Relaxed point defects in Zr3O (R-3c)

Each is one defect in a periodic cell, named by the atoms that it adds and removes. Nearby atoms may have rearranged, and its site needn't be the most stable one. Unless it was free, the lattice is the bulk crystal's, which may come from another functional.

One interstitial Be atom (BeO16Zr48), relaxed in r2SCAN with the lattice free:
65
Lattice="5.6822 9.8418 0 5.6822 -9.8418 0 0 26.2449 -10.3872" pbc="T T T"
Zr 9.251 23.002 -9.16
Zr 1.091 24.774 -9.16
Zr 6.706 30.955 -9.16
Zr 3.818 16.365 -9.095
Zr 6.587 18.072 -9.104
Zr 3.837 19.704 -9.104
Zr 6.625 21.27 -9.104
Zr 3.742 22.955 -9.095
Zr 6.613 24.657 -9.087
Zr 3.844 26.231 -9.087
Zr 6.591 27.842 -9.087
Zr 3.806 29.568 -9.095
Be 5.683 13.121 -8.088
O 5.683 19.682 -7.79
O 2.859 24.621 -7.795
O 8.499 24.609 -7.795
O 5.69 29.5 -7.795
Zr 4.715 8.243 -6.488
Zr 4.786 11.455 -6.481
Zr 7.574 13.177 -6.481
Zr 4.688 14.73 -6.481
Zr 10.391 14.722 -6.488
Zr 1.942 16.398 -6.488
Zr 7.637 16.42 -6.489
Zr 4.715 18.079 -6.499
Zr 1.881 19.62 -6.489
Zr 7.555 19.645 -6.499
Zr 4.778 21.322 -6.499
Zr 7.53 23.006 -6.489
O 5.683 13.121 -5.154
O 2.844 18.039 -5.198
O 8.525 18.045 -5.198
O 5.679 22.961 -5.198
Zr 3.83 3.236 -3.888
Zr 6.582 4.921 -3.895
Zr 3.814 6.601 -3.895
Zr 9.487 6.617 -3.888
Zr 6.652 8.157 -3.895
Zr 3.731 9.825 -3.888
Zr 9.428 9.846 -3.903
Zr 0.974 11.515 -3.903
Zr 6.663 11.526 -3.903
Zr 3.812 13.07 -3.903
Zr 6.574 14.767 -3.903
Zr 6.646 18.002 -3.903
O 2.855 1.649 -2.606
O 5.683 6.56 -2.595
O 11.349 6.566 -2.606
O 2.844 11.464 -2.606
Zr 4.764 -1.635 -1.301
Zr 7.557 0.019 -1.301
Zr 4.727 1.611 -1.301
Zr 1.942 3.286 -1.318
Zr 7.647 3.251 -1.327
Zr 4.696 4.976 -1.299
Zr 10.388 4.957 -1.318
Zr 1.835 6.513 -1.327
Zr 7.547 6.497 -1.299
Zr 4.805 8.206 -1.299
Zr 7.566 9.915 -1.327
Zr 4.718 11.436 -1.318
O 5.683 -0.002 -0.018
O 2.823 4.91 -0.025
O 8.541 4.908 -0.025
O 5.684 9.861 -0.025
